Relaxed structures: P42/mnm MnF2(100) on P21/c TaON(100)

3 cells of MnF2(100) on 2 of TaON(100), with [010] along [010]; the film is strained by +4.9% and +4.0% in the plane and −4.9% along its normal. The learned potential PET-MAD placed the film on the substrate, for up to three pairs of terminations. DFT then relaxed up to 6 Å on each side of the interface, with the rest of the substrate held and the rest of the film rigid, and the same atoms of each slab alone.

The interface (48 F, 24 Mn, 32 N, 32 O and 32 Ta atoms), relaxed in r2SCAN+rVV10:
168
Lattice="5.0313 0 0 0 10.3478 0 0 0 51.2" pbc="T T F"
O 1.169 0.209 6.843
O 1.349 2.797 6.843
O 1.169 5.383 6.843
O 1.349 7.971 6.843
Ta 2.158 1.402 7.985
Ta 0.357 3.987 7.988
Ta 2.158 6.575 7.985
Ta 0.357 9.161 7.988
N 3.767 0.172 8.576
N 3.779 2.757 8.578
N 3.767 5.346 8.576
N 3.779 7.931 8.578
N 1.295 0.059 9.33
N 1.22 2.645 9.331
N 1.295 5.233 9.33
N 1.22 7.819 9.331
Ta 4.754 1.399 9.945
Ta 2.793 3.986 9.943
Ta 4.754 6.573 9.945
Ta 2.793 9.16 9.943
O 3.395 2.288 11.071
O 4.152 4.875 11.07
O 3.395 7.462 11.071
O 4.152 10.049 11.07
O 0.858 1.373 11.724
O 1.659 3.96 11.722
O 0.858 6.547 11.724
O 1.659 9.134 11.722
Ta 2.291 2.242 12.827
Ta 0.225 4.829 12.827
Ta 2.291 7.416 12.827
Ta 0.225 10.003 12.827
N 3.742 0.995 13.559
N 3.805 3.582 13.559
N 3.742 6.169 13.559
N 3.805 8.756 13.559
N 1.29 0.886 14.118
N 1.226 3.473 14.118
N 1.29 6.06 14.118
N 1.226 8.647 14.118
Ta 4.807 2.226 14.849
Ta 2.74 4.813 14.849
Ta 4.807 7.4 14.849
Ta 2.74 9.987 14.849
O 4.168 0.496 15.973
O 3.379 3.083 15.973
O 4.168 5.67 15.973
O 3.379 8.257 15.973
O 0.864 2.208 16.591
O 1.652 4.795 16.591
O 0.864 7.382 16.591
O 1.652 9.969 16.591
Ta 0.225 0.478 17.715
Ta 2.291 3.065 17.715
Ta 0.225 5.652 17.715
Ta 2.291 8.239 17.715
N 3.742 1.818 18.446
N 3.805 4.405 18.446
N 3.742 6.992 18.446
N 3.805 9.579 18.446
N 1.29 1.709 19.006
N 1.226 4.296 19.006
N 1.29 6.883 19.006
N 1.226 9.47 19.006
Ta 2.74 0.463 19.737
Ta 4.807 3.049 19.737
Ta 2.74 5.636 19.737
Ta 4.807 8.223 19.737
O 3.367 3.907 20.841
O 4.175 1.302 20.853
O 4.159 6.51 20.866
O 3.393 9.086 20.875
O 1.657 0.429 21.494
O 0.852 3.019 21.463
O 1.628 5.61 21.47
O 0.887 8.196 21.496
Ta 0.24 1.259 22.603
Ta 2.241 3.893 22.558
Ta 0.242 6.504 22.617
Ta 2.29 9.057 22.649
N 3.702 2.621 23.218
N 3.779 5.233 23.25
N 3.821 0.048 23.364
N 3.782 7.829 23.363
N 1.247 2.55 23.887
N 1.234 5.11 23.917
N 1.291 7.703 23.945
N 1.252 10.299 23.942
Ta 4.713 3.856 24.474
Ta 2.779 1.349 24.604
Ta 2.791 6.454 24.604
Ta 4.77 9.086 24.746
O 3.93 2.512 25.724
O 3.79 5.011 25.753
O 3.768 7.643 25.841
O 3.629 10.265 25.857
F 1.628 1.567 26.317
F 1.662 6.182 26.377
F 0.974 9.009 26.383
Mn 2.89 4.279 27.38
Mn 2.574 7.789 27.445
Mn 2.979 0.737 27.637
F 3.548 5.955 28.45
F 3.562 2.572 28.453
F 1.138 4.149 28.514
F 3.538 9.305 28.544
F 1.227 0.698 28.837
F 1.124 7.642 28.857
Mn 0.286 2.475 29.62
Mn 0.208 5.896 29.643
Mn 0.215 9.349 29.738
F 4.279 0.774 30.511
F 4.387 4.169 30.57
F 4.347 7.612 30.636
F 1.803 2.466 31.011
F 1.797 5.858 30.994
F 1.779 9.351 31.078
Mn 2.749 0.719 31.905
Mn 2.749 4.168 31.905
Mn 2.749 7.617 31.905
F 3.735 2.443 32.807
F 3.735 5.893 32.807
F 3.735 9.342 32.807
F 1.22 0.719 33.303
F 1.22 4.168 33.303
F 1.22 7.617 33.303
Mn 0.233 2.443 34.205
Mn 0.233 5.893 34.205
Mn 0.233 9.342 34.205
F 4.278 0.719 35.106
F 4.278 4.168 35.106
F 4.278 7.617 35.106
F 1.762 2.443 35.602
F 1.762 5.893 35.602
F 1.762 9.342 35.602
Mn 2.749 0.719 36.504
Mn 2.749 4.168 36.504
Mn 2.749 7.617 36.504
F 3.735 2.443 37.406
F 3.735 5.893 37.406
F 3.735 9.342 37.406
F 1.22 0.719 37.902
F 1.22 4.168 37.902
F 1.22 7.617 37.902
Mn 0.233 2.443 38.803
Mn 0.233 5.893 38.803
Mn 0.233 9.342 38.803
F 4.278 0.719 39.705
F 4.278 4.168 39.705
F 4.278 7.617 39.705
F 1.762 2.443 40.201
F 1.762 5.893 40.201
F 1.762 9.342 40.201
Mn 2.749 0.719 41.102
Mn 2.749 4.168 41.102
Mn 2.749 7.617 41.102
F 3.735 2.443 42.004
F 3.735 5.893 42.004
F 3.735 9.342 42.004
F 1.22 0.719 42.5
F 1.22 4.168 42.5
F 1.22 7.617 42.5
Mn 0.233 2.443 43.402
Mn 0.233 5.893 43.402
Mn 0.233 9.342 43.402
F 4.278 0.719 44.303
F 4.278 4.168 44.303
F 4.278 7.617 44.303

The strained slab of P42/mnm MnF2(100) alone (48 F and 24 Mn atoms), relaxed in r2SCAN+rVV10:
72
Lattice="5.0313 0 0 0 10.3478 0 0 0 32" pbc="T T F"
F 1.721 2.423 7.121
F 1.721 5.871 7.121
F 1.721 9.322 7.12
Mn 2.389 0.698 7.98
Mn 2.39 4.147 7.982
Mn 2.389 7.596 7.98
F 3.514 2.423 8.841
F 3.513 5.873 8.842
F 3.513 9.321 8.842
F 0.93 0.699 9.416
F 0.93 4.147 9.415
F 0.93 7.596 9.414
Mn 4.981 2.423 10.288
Mn 4.981 5.872 10.287
Mn 4.981 9.321 10.287
F 4.016 0.698 11.164
F 4.016 4.148 11.164
F 4.017 7.597 11.165
F 1.513 2.423 11.666
F 1.513 5.872 11.666
F 1.514 9.322 11.666
Mn 2.485 0.699 12.551
Mn 2.485 4.148 12.551
Mn 2.485 7.597 12.551
F 3.472 2.423 13.453
F 3.472 5.872 13.453
F 3.472 9.322 13.453
F 0.956 0.699 13.949
F 0.956 4.148 13.949
F 0.956 7.597 13.949
Mn 5.001 2.423 14.85
Mn 5.001 5.872 14.85
Mn 5.001 9.322 14.85
F 4.014 0.699 15.752
F 4.014 4.148 15.752
F 4.014 7.597 15.752
F 1.499 2.423 16.248
F 1.499 5.872 16.248
F 1.499 9.322 16.248
Mn 2.485 0.699 17.15
Mn 2.485 4.148 17.15
Mn 2.485 7.597 17.15
F 3.472 2.423 18.051
F 3.472 5.872 18.051
F 3.472 9.322 18.051
F 0.956 0.699 18.547
F 0.956 4.148 18.547
F 0.956 7.597 18.547
Mn 5.001 2.423 19.449
Mn 5.001 5.872 19.449
Mn 5.001 9.322 19.449
F 4.014 0.699 20.351
F 4.014 4.148 20.351
F 4.014 7.597 20.351
F 1.499 2.423 20.847
F 1.499 5.872 20.847
F 1.499 9.322 20.847
Mn 2.485 0.699 21.748
Mn 2.485 4.148 21.748
Mn 2.485 7.597 21.748
F 3.472 2.423 22.65
F 3.472 5.872 22.65
F 3.472 9.322 22.65
F 0.956 0.699 23.146
F 0.956 4.148 23.146
F 0.956 7.597 23.146
Mn 5.001 2.423 24.048
Mn 5.001 5.872 24.048
Mn 5.001 9.322 24.048
F 4.014 0.699 24.949
F 4.014 4.148 24.949
F 4.014 7.597 24.949
